Sr3Cd2P4 (C2/m)

This crystal was modelled from Sr3Zn2P4 (C2/m; itself a constructed crystal) by replacing Zn by Cd.

We optimised the atoms and lattice with plane-wave PBEsol in VASP, keeping the symmetry. For comparison we relaxed it with the machine-learned potential PET-MAD-S 1.6 and r2SCAN (VASP).

Computing times, on virtual CPUs of a shared AMD EPYC server
Method | k-points | One run
PBEsol (VASP) | 6×4×6 | 3.8 min on 1 CPU
r2SCAN (VASP) | 6×4×6 | 2.4 min on 8 CPUs
PET-MAD-S 1.6 | n/a | under 1 s on 1 CPU
One run is the wall time to compute the 9-atom cell from scratch, at fixed geometry with those k-points, plus any analysis of its bands, orbitals and charges, which differs between methods.

The formation energy's elemental references include orthorhombic P.

Property | PBEsol | PET-MAD-S 1.6 | r2SCAN
Formation energy (eV/atom) | −0.814 | −0.975 | n/a
Volume per atom (Å³) | 23.99 | 24.83 | 24.90
Bulk modulus (GPa) | 55 | 51 | 54
Shear modulus (GPa) | 33 | 31 | 33
Debye temperature from elasticity (K) | 305 | 297 | 306
Highest TO phonon at Γ (cm⁻¹) | 398 | 389 | 400

It has no band gap in PBEsol.

At 0 K, PBEsol finds no imaginary vibration at the zone centre.

The crystal is monoclinic (C2/m). Its primitive cell in extended XYZ format, in Å:
9
Lattice="0 4.3047 0 -2.609 0 6.3111 7.9293 -2.1523 0.0455" pbc="T T T"
P 2.751 0 1.321
P 2.569 2.152 5.036
P 7.024 0 2.146
P -1.704 2.152 4.211
Cd 5.202 0 0.2
Cd 0.118 2.152 6.156
Sr 0 0 0
Sr 0.756 0 3.627
Sr 4.564 2.152 2.73